Relaxed structures from a DFT study of an adlayer of CO on Ni(111)

They can include metastable forms and reference structures, such as a clean host or a free molecule. Learned potentials proposed many of the starting structures, and made any amorphous part.

A slab (C8Ni64O8, net moment 32.5 μB), relaxed in rev-vdW-DF2 with the first 32 atoms held:
80
Lattice="9.8909 0 0 -4.9455 8.5658 0 0 0 22.5" pbc="T T F"
Ni 0 0 6
Ni 2.473 0 6
Ni 4.946 0 6
Ni 7.418 0 6
Ni -1.236 2.141 6
Ni 1.236 2.141 6
Ni 3.709 2.141 6
Ni 6.182 2.141 6
Ni -2.473 4.283 6
Ni 0 4.283 6
Ni 2.473 4.283 6
Ni 4.946 4.283 6
Ni -3.709 6.424 6
Ni -1.236 6.424 6
Ni 1.236 6.424 6
Ni 3.709 6.424 6
Ni 0 1.428 8.019
Ni 2.473 1.428 8.019
Ni 4.946 1.428 8.019
Ni 7.418 1.428 8.019
Ni -1.236 3.569 8.019
Ni 1.236 3.569 8.019
Ni 3.709 3.569 8.019
Ni 6.182 3.569 8.019
Ni -2.473 5.71 8.019
Ni 0 5.71 8.019
Ni 2.473 5.71 8.019
Ni 4.946 5.71 8.019
Ni -3.709 7.852 8.019
Ni -1.236 7.852 8.019
Ni 1.236 7.852 8.019
Ni 3.709 7.852 8.019
Ni 1.244 0.709 10.048
Ni 3.716 0.707 10.031
Ni 6.19 0.709 10.048
Ni 8.661 0.707 10.031
Ni 0.009 2.853 10.031
Ni 2.476 2.853 10.032
Ni 4.954 2.853 10.031
Ni 7.421 2.853 10.032
Ni -1.228 4.992 10.047
Ni 1.243 4.99 10.031
Ni 3.717 4.992 10.047
Ni 6.189 4.99 10.031
Ni -2.464 7.136 10.032
Ni 0.003 7.136 10.032
Ni 2.482 7.136 10.031
Ni 4.948 7.136 10.032
Ni -1.227 2.136 11.964
Ni 3.719 2.136 11.964
Ni -3.7 6.419 11.964
Ni 1.246 6.419 11.964
Ni 1.246 2.137 12.146
Ni 6.191 2.137 12.146
Ni -2.464 4.277 12.146
Ni 0.012 4.275 12.146
Ni 2.481 4.277 12.146
Ni 4.958 4.276 12.146
Ni -1.227 6.419 12.146
Ni 3.718 6.419 12.145
Ni -4.937 8.56 12.146
Ni -2.461 8.559 12.146
Ni 0.009 8.56 12.146
Ni 2.485 8.559 12.146
C 1.249 0.706 13.485
C 6.194 0.706 13.486
C 1.243 3.565 13.495
C 6.187 3.564 13.495
C -1.225 4.99 13.484
C 3.723 4.99 13.484
C -1.23 7.849 13.493
C 3.714 7.85 13.493
O 1.248 0.707 14.658
O 6.192 0.707 14.659
O 1.246 3.564 14.668
O 6.191 3.563 14.668
O -1.226 4.991 14.658
O 3.721 4.992 14.658
O -1.227 7.846 14.666
O 3.718 7.847 14.666

A slab (C8Ni64O8, net moment 31.3 μB), relaxed in rev-vdW-DF2 with the first 32 atoms held:
80
Lattice="9.8909 0 0 -4.9455 8.5658 0 0 0 22.5" pbc="T T F"
Ni 0 0 6
Ni 2.473 0 6
Ni 4.946 0 6
Ni 7.418 0 6
Ni -1.236 2.141 6
Ni 1.236 2.141 6
Ni 3.709 2.141 6
Ni 6.182 2.141 6
Ni -2.473 4.283 6
Ni 0 4.283 6
Ni 2.473 4.283 6
Ni 4.946 4.283 6
Ni -3.709 6.424 6
Ni -1.236 6.424 6
Ni 1.236 6.424 6
Ni 3.709 6.424 6
Ni 0 1.428 8.019
Ni 2.473 1.428 8.019
Ni 4.946 1.428 8.019
Ni 7.418 1.428 8.019
Ni -1.236 3.569 8.019
Ni 1.236 3.569 8.019
Ni 3.709 3.569 8.019
Ni 6.182 3.569 8.019
Ni -2.473 5.71 8.019
Ni 0 5.71 8.019
Ni 2.473 5.71 8.019
Ni 4.946 5.71 8.019
Ni -3.709 7.852 8.019
Ni -1.236 7.852 8.019
Ni 1.236 7.852 8.019
Ni 3.709 7.852 8.019
Ni 1.242 0.704 10.025
Ni 3.728 0.714 10.032
Ni 6.185 0.709 10.024
Ni 4.95 2.845 10.025
Ni 0.002 2.85 10.025
Ni 7.436 2.856 10.032
Ni -1.231 4.987 10.026
Ni 1.254 4.997 10.033
Ni 3.712 4.992 10.025
Ni -2.47 7.134 10.025
Ni 2.478 7.128 10.025
Ni 4.964 7.139 10.032
Ni 8.662 0.708 10.054
Ni 2.48 2.849 10.054
Ni 6.189 4.991 10.054
Ni 0.007 7.132 10.054
Ni 2.519 0.012 12.031
Ni 1.209 2.11 12.037
Ni 6.227 2.152 12.028
Ni 0.046 4.295 12.03
Ni 4.919 4.252 12.036
Ni -1.263 6.394 12.037
Ni 3.756 6.437 12.029
Ni 2.446 8.534 12.036
Ni -1.226 2.133 12.163
Ni 3.721 2.132 12.161
Ni -2.461 4.272 12.162
Ni 2.485 4.274 12.163
Ni -3.697 6.416 12.163
Ni 1.249 6.414 12.162
Ni -4.933 8.556 12.161
Ni 0.011 8.557 12.163
C 3.624 0.648 13.46
C 0.102 1.472 13.466
C 7.327 2.786 13.459
C 3.814 3.614 13.465
C 1.149 4.93 13.46
C -2.369 5.752 13.466
C 4.858 7.074 13.459
C 1.341 7.896 13.465
O 3.518 0.589 14.63
O 0.201 1.529 14.636
O 7.219 2.725 14.629
O 3.916 3.668 14.635
O 1.042 4.868 14.63
O -2.268 5.807 14.636
O 4.752 7.014 14.629
O 1.44 7.952 14.635

A slab (C8Ni64O8, net moment 31.3 μB), relaxed in rev-vdW-DF2 with the first 32 atoms held:
80
Lattice="9.8909 0 0 -4.9455 8.5658 0 0 0 22.5" pbc="T T F"
Ni 0 0 6
Ni 2.473 0 6
Ni 4.946 0 6
Ni 7.418 0 6
Ni -1.236 2.141 6
Ni 1.236 2.141 6
Ni 3.709 2.141 6
Ni 6.182 2.141 6
Ni -2.473 4.283 6
Ni 0 4.283 6
Ni 2.473 4.283 6
Ni 4.946 4.283 6
Ni -3.709 6.424 6
Ni -1.236 6.424 6
Ni 1.236 6.424 6
Ni 3.709 6.424 6
Ni 0 1.428 8.019
Ni 2.473 1.428 8.019
Ni 4.946 1.428 8.019
Ni 7.418 1.428 8.019
Ni -1.236 3.569 8.019
Ni 1.236 3.569 8.019
Ni 3.709 3.569 8.019
Ni 6.182 3.569 8.019
Ni -2.473 5.71 8.019
Ni 0 5.71 8.019
Ni 2.473 5.71 8.019
Ni 4.946 5.71 8.019
Ni -3.709 7.852 8.019
Ni -1.236 7.852 8.019
Ni 1.236 7.852 8.019
Ni 3.709 7.852 8.019
Ni 1.241 0.705 10.025
Ni 3.727 0.715 10.032
Ni 6.184 0.71 10.025
Ni 4.95 2.846 10.025
Ni 0.002 2.852 10.025
Ni 7.436 2.857 10.031
Ni -1.232 4.988 10.025
Ni 1.254 4.998 10.032
Ni 3.711 4.993 10.025
Ni -2.47 7.135 10.025
Ni 2.477 7.129 10.025
Ni 4.964 7.139 10.032
Ni 8.662 0.709 10.053
Ni 2.479 2.85 10.053
Ni 6.188 4.992 10.054
Ni 0.007 7.133 10.054
Ni 2.518 0.013 12.03
Ni 1.209 2.112 12.036
Ni 6.227 2.155 12.028
Ni 0.045 4.297 12.029
Ni 4.918 4.254 12.036
Ni -1.264 6.395 12.036
Ni 3.755 6.438 12.029
Ni 2.445 8.537 12.035
Ni -1.226 2.135 12.164
Ni 3.72 2.134 12.161
Ni -2.461 4.274 12.161
Ni 2.483 4.277 12.164
Ni -3.698 6.417 12.163
Ni 1.248 6.416 12.161
Ni -4.934 8.558 12.161
Ni 0.011 8.559 12.163
C 3.622 0.652 13.459
C 0.103 1.475 13.465
C 7.326 2.792 13.46
C 3.811 3.617 13.464
C 1.146 4.935 13.46
C -2.369 5.757 13.464
C 4.858 7.076 13.459
C 1.341 7.899 13.464
O 3.516 0.593 14.629
O 0.203 1.531 14.635
O 7.219 2.73 14.629
O 3.911 3.672 14.635
O 1.038 4.876 14.629
O -2.268 5.812 14.635
O 4.753 7.015 14.629
O 1.442 7.956 14.635

A slab (C9Ni64O9, net moment 30 μB), relaxed in rev-vdW-DF2 with the first 32 atoms held:
82
Lattice="9.8909 0 0 -4.9455 8.5658 0 0 0 22.5" pbc="T T F"
Ni 0 0 6
Ni 2.473 0 6
Ni 4.946 0 6
Ni 7.418 0 6
Ni -1.236 2.141 6
Ni 1.236 2.141 6
Ni 3.709 2.141 6
Ni 6.182 2.141 6
Ni -2.473 4.283 6
Ni 0 4.283 6
Ni 2.473 4.283 6
Ni 4.946 4.283 6
Ni -3.709 6.424 6
Ni -1.236 6.424 6
Ni 1.236 6.424 6
Ni 3.709 6.424 6
Ni 0 1.428 8.019
Ni 2.473 1.428 8.019
Ni 4.946 1.428 8.019
Ni 7.418 1.428 8.019
Ni -1.236 3.569 8.019
Ni 1.236 3.569 8.019
Ni 3.709 3.569 8.019
Ni 6.182 3.569 8.019
Ni -2.473 5.71 8.019
Ni 0 5.71 8.019
Ni 2.473 5.71 8.019
Ni 4.946 5.71 8.019
Ni -3.709 7.852 8.019
Ni -1.236 7.852 8.019
Ni 1.236 7.852 8.019
Ni 3.709 7.852 8.019
Ni 1.246 0.694 10.042
Ni 6.182 0.702 10.035
Ni -0.001 2.848 10.043
Ni 2.476 2.845 10.035
Ni 4.954 2.844 10.011
Ni 7.441 2.846 10.018
Ni -1.217 4.995 10.009
Ni 1.245 4.99 10.038
Ni 3.708 4.999 10.004
Ni 6.195 5.011 10.033
Ni -2.47 7.144 10.031
Ni 0.004 7.134 10.043
Ni 2.467 7.148 10.04
Ni 4.957 7.152 10.018
Ni 3.716 0.708 10.052
Ni 8.65 0.709 10.082
Ni 1.242 2.1 12.021
Ni 6.22 2.16 12.02
Ni -2.457 4.279 12.017
Ni 4.975 4.276 11.99
Ni -1.272 6.403 12.038
Ni 3.733 6.436 11.991
Ni 3.741 2.158 12.122
Ni 0.025 4.282 12.136
Ni 2.516 4.262 12.11
Ni 1.249 6.382 12.12
Ni 6.158 6.441 12.155
Ni -2.422 8.555 12.192
Ni 0.001 8.552 12.157
Ni 2.415 8.561 12.215
Ni 4.939 8.56 12.176
Ni -1.217 2.136 12.265
C 3.935 3.666 13.426
C 3.727 0.848 13.495
C 0.338 1.378 13.491
C 7.255 1.526 13.477
C -1.316 4.032 13.477
C 1.333 4.871 13.47
C -2.419 6.885 13.463
C 4.648 7.091 13.465
C 1.108 7.655 13.506
O 7.154 1.59 14.647
O 4.036 3.741 14.593
O -1.402 4.078 14.643
O 1.356 4.842 14.642
O -2.349 6.846 14.634
O 4.573 7.018 14.634
O 3.717 0.869 14.668
O 0.417 1.444 14.661
O 1.093 7.634 14.678

A slab (C9Ni64O9, net moment 30.5 μB), relaxed in rev-vdW-DF2 with the first 32 atoms held:
82
Lattice="9.8909 0 0 -4.9455 8.5658 0 0 0 22.5" pbc="T T F"
Ni 0 0 6
Ni 2.473 0 6
Ni 4.946 0 6
Ni 7.418 0 6
Ni -1.236 2.141 6
Ni 1.236 2.141 6
Ni 3.709 2.141 6
Ni 6.182 2.141 6
Ni -2.473 4.283 6
Ni 0 4.283 6
Ni 2.473 4.283 6
Ni 4.946 4.283 6
Ni -3.709 6.424 6
Ni -1.236 6.424 6
Ni 1.236 6.424 6
Ni 3.709 6.424 6
Ni 0 1.428 8.019
Ni 2.473 1.428 8.019
Ni 4.946 1.428 8.019
Ni 7.418 1.428 8.019
Ni -1.236 3.569 8.019
Ni 1.236 3.569 8.019
Ni 3.709 3.569 8.019
Ni 6.182 3.569 8.019
Ni -2.473 5.71 8.019
Ni 0 5.71 8.019
Ni 2.473 5.71 8.019
Ni 4.946 5.71 8.019
Ni -3.709 7.852 8.019
Ni -1.236 7.852 8.019
Ni 1.236 7.852 8.019
Ni 3.709 7.852 8.019
Ni 1.239 0.701 10.021
Ni 3.706 0.715 10.039
Ni 6.203 0.705 10.023
Ni 0.002 2.854 10.031
Ni 2.485 2.86 10.021
Ni 4.956 2.855 10.017
Ni 7.438 2.855 10.034
Ni -1.226 4.979 10.034
Ni 3.72 5.006 10.035
Ni 6.206 4.983 10.039
Ni -2.467 7.129 10.017
Ni 0.018 7.124 10.023
Ni 4.943 7.124 10.035
Ni 8.652 0.717 10.051
Ni 1.232 4.997 10.051
Ni 2.49 7.128 10.068
Ni 1.254 2.131 12.002
Ni 6.207 2.142 12.019
Ni 2.486 4.287 12.041
Ni -1.224 6.402 12.019
Ni 0.014 8.558 12.003
Ni 4.949 8.552 12.041
Ni 3.735 2.153 12.053
Ni 4.97 4.275 12.067
Ni -3.691 6.407 12.067
Ni -2.47 8.538 12.053
Ni -1.213 2.138 12.198
Ni -2.439 4.263 12.207
Ni 0.014 4.264 12.198
Ni 1.26 6.431 12.195
Ni 2.479 8.542 12.195
Ni 3.749 6.401 12.31
C 0.255 2.708 13.457
C 7.248 2.687 13.466
C -1.175 5.228 13.466
C 2.283 5.436 13.499
C 5.322 5.493 13.467
C 0.992 7.993 13.465
C 3.852 8.154 13.499
C 3.897 2.454 13.767
C -2.649 8.247 13.767
O 0.346 2.656 14.629
O 7.171 2.652 14.64
O -1.184 5.312 14.64
O 5.383 5.458 14.642
O 0.905 8.044 14.637
O 2.282 5.351 14.672
O 3.925 8.197 14.672
O 3.962 2.573 14.908
O -2.72 8.13 14.908

A slab (C9Ni64O9, net moment 30.1 μB), relaxed in rev-vdW-DF2 with the first 32 atoms held:
82
Lattice="9.8909 0 0 -4.9455 8.5658 0 0 0 22.5" pbc="T T F"
Ni 0 0 6
Ni 2.473 0 6
Ni 4.946 0 6
Ni 7.418 0 6
Ni -1.236 2.141 6
Ni 1.236 2.141 6
Ni 3.709 2.141 6
Ni 6.182 2.141 6
Ni -2.473 4.283 6
Ni 0 4.283 6
Ni 2.473 4.283 6
Ni 4.946 4.283 6
Ni -3.709 6.424 6
Ni -1.236 6.424 6
Ni 1.236 6.424 6
Ni 3.709 6.424 6
Ni 0 1.428 8.019
Ni 2.473 1.428 8.019
Ni 4.946 1.428 8.019
Ni 7.418 1.428 8.019
Ni -1.236 3.569 8.019
Ni 1.236 3.569 8.019
Ni 3.709 3.569 8.019
Ni 6.182 3.569 8.019
Ni -2.473 5.71 8.019
Ni 0 5.71 8.019
Ni 2.473 5.71 8.019
Ni 4.946 5.71 8.019
Ni -3.709 7.852 8.019
Ni -1.236 7.852 8.019
Ni 1.236 7.852 8.019
Ni 3.709 7.852 8.019
Ni 1.238 0.692 10.039
Ni 3.711 0.712 10.034
Ni 8.66 0.698 10.047
Ni 0.005 2.841 10.001
Ni 7.421 2.844 10.038
Ni 2.475 2.868 10.017
Ni 4.955 2.853 10.034
Ni -1.24 4.993 10.009
Ni 1.255 4.992 10.011
Ni 6.183 4.983 10.041
Ni -2.471 7.131 10.037
Ni 0.003 7.135 10.031
Ni 4.941 7.143 10.039
Ni 2.49 7.156 10.043
Ni 6.184 0.71 10.053
Ni 3.731 5.002 10.064
Ni -1.191 2.124 12.023
Ni 1.247 2.138 12.022
Ni 3.683 2.167 12.031
Ni 0.018 4.254 11.982
Ni 1.266 6.411 11.998
Ni 6.155 6.408 12.019
Ni -2.435 4.268 12.124
Ni -1.224 6.38 12.112
Ni -2.45 8.547 12.137
Ni -0.022 8.539 12.115
Ni 7.398 0.05 12.213
Ni 6.178 2.137 12.152
Ni 4.975 4.232 12.196
Ni 2.486 4.315 12.161
Ni 3.712 6.437 12.182
Ni -4.928 8.554 12.269
C -1.035 4.865 13.415
C 5.965 0.718 13.497
C 8.663 0.905 13.481
C 1.585 0.995 13.471
C 3.512 3.381 13.467
C 6.312 3.627 13.499
C 2.294 5.936 13.467
C 5.071 6.811 13.495
C -1.295 7.708 13.474
O 8.666 1.026 14.649
O 1.583 1.101 14.638
O 3.515 3.3 14.638
O -0.907 4.801 14.581
O 2.194 5.961 14.637
O -1.302 7.678 14.646
O 5.932 0.726 14.669
O 6.328 3.638 14.672
O 5.182 6.772 14.664

A slab (C9Ni64O9, net moment 30.5 μB), relaxed in rev-vdW-DF2 with the first 32 atoms held:
82
Lattice="9.8909 0 0 -4.9455 8.5658 0 0 0 22.5" pbc="T T F"
Ni 0 0 6
Ni 2.473 0 6
Ni 4.946 0 6
Ni 7.418 0 6
Ni -1.236 2.141 6
Ni 1.236 2.141 6
Ni 3.709 2.141 6
Ni 6.182 2.141 6
Ni -2.473 4.283 6
Ni 0 4.283 6
Ni 2.473 4.283 6
Ni 4.946 4.283 6
Ni -3.709 6.424 6
Ni -1.236 6.424 6
Ni 1.236 6.424 6
Ni 3.709 6.424 6
Ni 0 1.428 8.019
Ni 2.473 1.428 8.019
Ni 4.946 1.428 8.019
Ni 7.418 1.428 8.019
Ni -1.236 3.569 8.019
Ni 1.236 3.569 8.019
Ni 3.709 3.569 8.019
Ni 6.182 3.569 8.019
Ni -2.473 5.71 8.019
Ni 0 5.71 8.019
Ni 2.473 5.71 8.019
Ni 4.946 5.71 8.019
Ni -3.709 7.852 8.019
Ni -1.236 7.852 8.019
Ni 1.236 7.852 8.019
Ni 3.709 7.852 8.019
Ni 1.235 0.706 10.022
Ni 3.728 0.705 10.022
Ni 6.202 0.703 10.038
Ni 8.649 0.703 10.035
Ni 0.003 2.849 10.016
Ni 2.482 2.834 10.037
Ni 4.96 2.848 10.016
Ni 7.426 2.866 10.039
Ni -1.238 4.998 10.034
Ni 1.242 5.004 10.02
Ni 3.721 5.004 10.02
Ni 6.201 4.998 10.034
Ni -2.464 7.124 10.033
Ni 4.955 7.118 10.05
Ni 0.007 7.118 10.053
Ni 2.481 7.143 10.067
Ni 3.746 2.129 12.05
Ni 0.004 4.275 12.016
Ni 2.489 4.267 12.001
Ni 4.974 4.276 12.018
Ni 0.027 8.542 12.044
Ni 4.95 8.544 12.04
Ni -2.458 8.558 12.007
Ni -1.226 2.136 12.066
Ni 1.23 2.129 12.052
Ni 6.203 2.137 12.072
Ni -2.457 4.294 12.203
Ni -3.686 6.417 12.2
Ni -1.229 6.415 12.201
Ni 1.273 6.407 12.196
Ni 3.707 6.408 12.191
Ni 7.436 0.015 12.312
C 7.438 1.799 13.465
C -0.996 4.897 13.464
C 5.971 4.896 13.466
C 2.485 5.387 13.465
C -2.451 7.4 13.459
C 0.914 7.779 13.502
C 4.071 7.778 13.5
C 0.892 2.111 13.767
C 4.121 2.09 13.758
O 7.444 1.873 14.641
O -0.921 4.845 14.638
O 5.902 4.847 14.639
O 2.492 5.283 14.637
O -2.454 7.502 14.631
O 0.843 7.819 14.675
O 4.146 7.816 14.673
O 0.756 2.102 14.908
O 4.263 2.077 14.899

A slab (C10Ni64O10, net moment 29.6 μB), relaxed in rev-vdW-DF2 with the first 32 atoms held:
84
Lattice="9.8909 0 0 -4.9455 8.5658 0 0 0 22.5" pbc="T T F"
Ni 0 0 6
Ni 2.473 0 6
Ni 4.946 0 6
Ni 7.418 0 6
Ni -1.236 2.141 6
Ni 1.236 2.141 6
Ni 3.709 2.141 6
Ni 6.182 2.141 6
Ni -2.473 4.283 6
Ni 0 4.283 6
Ni 2.473 4.283 6
Ni 4.946 4.283 6
Ni -3.709 6.424 6
Ni -1.236 6.424 6
Ni 1.236 6.424 6
Ni 3.709 6.424 6
Ni 0 1.428 8.019
Ni 2.473 1.428 8.019
Ni 4.946 1.428 8.019
Ni 7.418 1.428 8.019
Ni -1.236 3.569 8.019
Ni 1.236 3.569 8.019
Ni 3.709 3.569 8.019
Ni 6.182 3.569 8.019
Ni -2.473 5.71 8.019
Ni 0 5.71 8.019
Ni 2.473 5.71 8.019
Ni 4.946 5.71 8.019
Ni -3.709 7.852 8.019
Ni -1.236 7.852 8.019
Ni 1.236 7.852 8.019
Ni 3.709 7.852 8.019
Ni 1.243 0.702 10.04
Ni 3.711 0.709 10.044
Ni 6.188 0.717 10.021
Ni 8.666 0.709 10.041
Ni 0.007 2.85 10.025
Ni 2.479 2.851 10.024
Ni 4.944 2.862 10.029
Ni 7.43 2.86 10.028
Ni -1.24 4.986 10.031
Ni 1.242 4.992 10.018
Ni 3.724 4.987 10.033
Ni -2.484 7.148 10.039
Ni -0.002 7.133 10.021
Ni 2.486 7.133 10.024
Ni 4.969 7.149 10.038
Ni 6.188 4.995 10.088
Ni 1.249 2.113 12.016
Ni 6.191 2.168 12.013
Ni -1.263 6.423 12.002
Ni 3.758 6.427 12.003
Ni -1.225 2.14 12.122
Ni 3.719 2.141 12.124
Ni 0.028 4.285 12.088
Ni 2.465 4.286 12.089
Ni 1.247 6.422 12.071
Ni 0.032 8.557 12.089
Ni 2.465 8.56 12.088
Ni -0.009 0.025 12.215
Ni 2.504 0.016 12.224
Ni -2.438 4.252 12.225
Ni 4.935 4.262 12.234
Ni -3.697 6.427 12.218
C 1.248 5.053 13.431
C 1.246 7.79 13.435
C 3.959 0.766 13.48
C 8.445 0.751 13.477
C 1.252 0.865 13.467
C 6.189 3.413 13.47
C -1.005 3.532 13.484
C 3.483 3.52 13.487
C -2.297 6.45 13.529
C 4.791 6.383 13.53
O 8.418 0.755 14.648
O 1.251 0.986 14.636
O 6.191 3.285 14.639
O 1.246 5.072 14.602
O 1.25 7.772 14.606
O 3.984 0.767 14.65
O -0.973 3.521 14.655
O 3.456 3.514 14.657
O -2.179 6.447 14.693
O 4.678 6.388 14.694

A slab (C10Ni64O10, net moment 29.3 μB), relaxed in rev-vdW-DF2 with the first 32 atoms held:
84
Lattice="9.8909 0 0 -4.9455 8.5658 0 0 0 22.5" pbc="T T F"
Ni 0 0 6
Ni 2.473 0 6
Ni 4.946 0 6
Ni 7.418 0 6
Ni -1.236 2.141 6
Ni 1.236 2.141 6
Ni 3.709 2.141 6
Ni 6.182 2.141 6
Ni -2.473 4.283 6
Ni 0 4.283 6
Ni 2.473 4.283 6
Ni 4.946 4.283 6
Ni -3.709 6.424 6
Ni -1.236 6.424 6
Ni 1.236 6.424 6
Ni 3.709 6.424 6
Ni 0 1.428 8.019
Ni 2.473 1.428 8.019
Ni 4.946 1.428 8.019
Ni 7.418 1.428 8.019
Ni -1.236 3.569 8.019
Ni 1.236 3.569 8.019
Ni 3.709 3.569 8.019
Ni 6.182 3.569 8.019
Ni -2.473 5.71 8.019
Ni 0 5.71 8.019
Ni 2.473 5.71 8.019
Ni 4.946 5.71 8.019
Ni -3.709 7.852 8.019
Ni -1.236 7.852 8.019
Ni 1.236 7.852 8.019
Ni 3.709 7.852 8.019
Ni 1.239 0.712 10.024
Ni 3.712 0.723 10.031
Ni 6.208 0.719 10.037
Ni 8.654 0.714 10.042
Ni 0.003 2.848 10.043
Ni 2.482 2.843 10.029
Ni 7.427 2.83 10.037
Ni -1.237 4.987 10.023
Ni 1.247 4.991 10.024
Ni 3.725 4.994 10.03
Ni 6.176 4.99 10.031
Ni -2.467 7.135 10.018
Ni 0.008 7.143 10.023
Ni 2.48 7.138 10.043
Ni 4.949 7.136 10.024
Ni 4.952 2.851 10.084
Ni 4.978 0.026 12
Ni 9.88 0.005 12.023
Ni 7.413 4.24 12
Ni 2.509 4.262 12.019
Ni 1.249 2.133 12.125
Ni 0.017 4.294 12.089
Ni -3.685 6.43 12.088
Ni -1.224 6.417 12.072
Ni 1.234 6.403 12.089
Ni 3.723 6.417 12.124
Ni -2.466 8.542 12.088
Ni -1.196 2.14 12.214
Ni 3.691 2.126 12.226
Ni 6.197 2.132 12.213
Ni 4.953 4.304 12.229
Ni 2.49 8.531 12.217
C -0.043 5.733 13.436
C -2.409 7.102 13.43
C 8.788 0.635 13.465
C 5.49 0.917 13.529
C 2.324 1.242 13.486
C 0.166 3.025 13.479
C 6.865 3.37 13.528
C 3.591 3.637 13.469
C 5.03 5.939 13.487
C 2.41 6.9 13.48
O 8.892 0.575 14.635
O 3.485 3.699 14.638
O -0.056 5.741 14.607
O -2.392 7.092 14.601
O 5.436 0.822 14.694
O 2.31 1.221 14.656
O 0.175 3.044 14.65
O 6.92 3.464 14.693
O 5.041 5.962 14.657
O 2.397 6.882 14.651

A slab (C10Ni64O10, net moment 29.6 μB), relaxed in rev-vdW-DF2 with the first 32 atoms held:
84
Lattice="9.8909 0 0 -4.9455 8.5658 0 0 0 22.5" pbc="T T F"
Ni 0 0 6
Ni 2.473 0 6
Ni 4.946 0 6
Ni 7.418 0 6
Ni -1.236 2.141 6
Ni 1.236 2.141 6
Ni 3.709 2.141 6
Ni 6.182 2.141 6
Ni -2.473 4.283 6
Ni 0 4.283 6
Ni 2.473 4.283 6
Ni 4.946 4.283 6
Ni -3.709 6.424 6
Ni -1.236 6.424 6
Ni 1.236 6.424 6
Ni 3.709 6.424 6
Ni 0 1.428 8.019
Ni 2.473 1.428 8.019
Ni 4.946 1.428 8.019
Ni 7.418 1.428 8.019
Ni -1.236 3.569 8.019
Ni 1.236 3.569 8.019
Ni 3.709 3.569 8.019
Ni 6.182 3.569 8.019
Ni -2.473 5.71 8.019
Ni 0 5.71 8.019
Ni 2.473 5.71 8.019
Ni 4.946 5.71 8.019
Ni -3.709 7.852 8.019
Ni -1.236 7.852 8.019
Ni 1.236 7.852 8.019
Ni 3.709 7.852 8.019
Ni 1.244 0.709 10.024
Ni 3.709 0.721 10.03
Ni 6.195 0.718 10.028
Ni 8.662 0.708 10.025
Ni 2.489 2.845 10.034
Ni 7.415 2.843 10.032
Ni 0.007 2.85 10.018
Ni -1.237 4.991 10.021
Ni 1.252 4.991 10.024
Ni 3.734 5.006 10.039
Ni 6.171 5.005 10.039
Ni -2.469 7.133 10.044
Ni 0.007 7.141 10.022
Ni 2.485 7.134 10.04
Ni 4.954 7.127 10.039
Ni 4.954 2.852 10.087
Ni 4.956 0.025 12.013
Ni 2.523 4.285 12.006
Ni 7.396 4.28 12
Ni 4.961 8.537 12.017
Ni -1.207 2.142 12.089
Ni 1.23 2.143 12.091
Ni 0.013 4.279 12.072
Ni -1.201 6.415 12.089
Ni 1.233 6.417 12.087
Ni -2.46 8.564 12.124
Ni 2.486 8.562 12.123
Ni 3.7 2.122 12.24
Ni 6.218 2.108 12.227
Ni 4.962 4.282 12.218
Ni -3.674 6.439 12.221
Ni 3.705 6.449 12.208
C 0.011 2.912 13.432
C 0.014 5.647 13.436
C 4.954 1.266 13.472
C 2.241 1.368 13.489
C 7.652 1.384 13.486
C 3.563 4.197 13.528
C 6.363 4.307 13.529
C -2.22 7.186 13.479
C 2.273 7.163 13.477
C 4.964 7.281 13.464
O 4.955 1.137 14.641
O 0.01 2.93 14.603
O 0.018 5.63 14.607
O -2.196 7.184 14.65
O 2.249 7.166 14.648
O 4.964 7.402 14.634
O 2.212 1.359 14.659
O 7.683 1.373 14.656
O 3.452 4.199 14.693
O 6.483 4.307 14.693

A slab (C10Ni64O10, net moment 29.6 μB), relaxed in rev-vdW-DF2 with the first 32 atoms held:
84
Lattice="9.8909 0 0 -4.9455 8.5658 0 0 0 22.5" pbc="T T F"
Ni 0 0 6
Ni 2.473 0 6
Ni 4.946 0 6
Ni 7.418 0 6
Ni -1.236 2.141 6
Ni 1.236 2.141 6
Ni 3.709 2.141 6
Ni 6.182 2.141 6
Ni -2.473 4.283 6
Ni 0 4.283 6
Ni 2.473 4.283 6
Ni 4.946 4.283 6
Ni -3.709 6.424 6
Ni -1.236 6.424 6
Ni 1.236 6.424 6
Ni 3.709 6.424 6
Ni 0 1.428 8.019
Ni 2.473 1.428 8.019
Ni 4.946 1.428 8.019
Ni 7.418 1.428 8.019
Ni -1.236 3.569 8.019
Ni 1.236 3.569 8.019
Ni 3.709 3.569 8.019
Ni 6.182 3.569 8.019
Ni -2.473 5.71 8.019
Ni 0 5.71 8.019
Ni 2.473 5.71 8.019
Ni 4.946 5.71 8.019
Ni -3.709 7.852 8.019
Ni -1.236 7.852 8.019
Ni 1.236 7.852 8.019
Ni 3.709 7.852 8.019
Ni 1.243 0.702 10.039
Ni 3.711 0.708 10.043
Ni 6.187 0.716 10.021
Ni 8.665 0.709 10.04
Ni 0.006 2.849 10.025
Ni 2.479 2.85 10.024
Ni 4.943 2.862 10.03
Ni 7.43 2.86 10.028
Ni -1.24 4.984 10.032
Ni 1.242 4.991 10.018
Ni 3.724 4.986 10.033
Ni -2.485 7.147 10.039
Ni -0.003 7.132 10.021
Ni 2.486 7.132 10.024
Ni 4.968 7.148 10.039
Ni 6.188 4.994 10.087
Ni 1.249 2.112 12.018
Ni 6.189 2.167 12.012
Ni -1.263 6.421 12.002
Ni 3.757 6.426 12.003
Ni -1.227 2.138 12.123
Ni 3.719 2.138 12.124
Ni 0.027 4.283 12.09
Ni 2.464 4.284 12.091
Ni 1.246 6.42 12.071
Ni 0.032 8.555 12.088
Ni 2.465 8.558 12.087
Ni -0.008 0.025 12.208
Ni 2.503 0.014 12.219
Ni -2.439 4.25 12.229
Ni 4.933 4.263 12.241
Ni -3.698 6.423 12.218
C 1.246 5.053 13.432
C 1.246 7.788 13.435
C 8.45 0.738 13.476
C 3.955 0.756 13.478
C 1.251 0.853 13.464
C 6.187 3.403 13.473
C -1.002 3.523 13.486
C 3.473 3.505 13.489
C 4.791 6.337 13.528
C -2.298 6.43 13.53
O 8.425 0.741 14.647
O 3.979 0.755 14.649
O 1.25 0.975 14.634
O 6.188 3.275 14.641
O 1.244 5.072 14.603
O 1.25 7.771 14.606
O -0.972 3.511 14.657
O 3.444 3.496 14.659
O 4.677 6.341 14.693
O -2.181 6.429 14.694
